Relaxed structures: P42/mnm RuO2(100) on P42/mnm TiO2(100)

1 cell of RuO2(100) on 1 of TiO2(100), with [001] along [001]; the film is strained by +2.7% and −4.9% in the plane and +0.7% along its normal. The learned potential PET-MAD placed the film on the substrate, for up to three pairs of terminations. DFT then relaxed up to 6 Å on each side of the interface, with the rest of the substrate held and the rest of the film rigid, and the same atoms of each slab alone.

The interface (28 O, 6 Ru and 8 Ti atoms), relaxed in r2SCAN+rVV10:
42
Lattice="2.9574 0 0 0 4.5875 0 0 0 44.8" pbc="T T F"
O 2.956 1.715 6.582
Ti 1.475 2.211 7.557
O 0.003 3.413 8.339
O 1.48 1.005 8.925
Ti 2.948 4.555 9.799
O 1.478 3.74 10.694
O 0.001 1.45 11.208
Ti 1.479 2.294 12.112
O 0 3.192 13.01
O 1.479 0.898 13.508
Ti 0 0 14.406
O 1.479 3.689 15.304
O 0 1.396 15.802
Ti 1.479 2.294 16.7
O 0 3.192 17.598
O 1.479 0.898 18.096
Ti 0 0 18.994
O 1.479 3.691 19.891
O 0 1.395 20.385
Ti 1.473 2.295 21.282
O 0 3.185 22.183
O 1.479 0.901 22.677
Ti 2.952 0.007 23.563
O 1.48 3.729 24.496
O 0.001 1.428 24.939
Ru 1.479 2.294 25.888
O 0.001 3.205 26.781
O 1.48 0.914 27.189
Ru 0.001 0.014 28.111
O 1.48 3.728 29.062
O 0.001 1.44 29.428
Ru 1.48 2.304 30.373
O 0.001 3.152 31.348
O 1.479 0.853 31.635
Ru 2.957 0.033 32.62
O 1.479 3.765 33.574
O 0.002 1.467 33.931
Ru 1.48 2.336 34.878
O 0.001 3.193 35.864
O 1.479 0.946 36.243
Ru 0.001 4.558 37.14
O 1.478 4.082 38.201

The slab of P42/mnm TiO2(100) alone (16 O and 8 Ti atoms), relaxed in r2SCAN+rVV10:
24
Lattice="2.9574 0 0 0 4.5875 0 0 0 32" pbc="T T F"
O 2.956 1.715 7.03
Ti 1.475 2.211 8.005
O 0.003 3.413 8.787
O 1.48 1.005 9.373
Ti 2.948 4.555 10.247
O 1.478 3.74 11.142
O 0.001 1.45 11.655
Ti 1.479 2.294 12.56
O 0 3.192 13.458
O 1.479 0.898 13.956
Ti 0 0 14.854
O 1.479 3.689 15.752
O 0 1.396 16.25
Ti 1.479 2.294 17.148
O 0 3.192 18.046
O 1.479 0.898 18.544
Ti 0 0 19.441
O 1.479 3.733 20.342
O 0.001 1.436 20.86
Ti 1.481 2.263 21.756
O 0 3.297 22.621
O 1.479 1.103 23.205
Ti 0 4.502 23.999
O 1.479 4.002 24.97

The strained slab of P42/mnm RuO2(100) alone (12 O and 6 Ru atoms), relaxed in r2SCAN+rVV10:
18
Lattice="2.9574 0 0 0 4.5875 0 0 0 26.88" pbc="T T F"
O 0.004 1.791 6.745
Ru 1.483 2.256 7.8
O 0.004 3.259 8.675
O 1.483 0.919 9.103
Ru 0.004 0.025 10.061
O 1.483 3.713 10.988
O 0.004 1.426 11.378
Ru 1.483 2.295 12.323
O 0.004 3.15 13.292
O 1.482 0.851 13.579
Ru 0.003 0.03 14.564
O 1.482 3.762 15.518
O 0.005 1.465 15.875
Ru 1.483 2.333 16.822
O 0.004 3.191 17.808
O 1.482 0.944 18.187
Ru 0.004 4.555 19.084
O 1.481 4.079 20.145
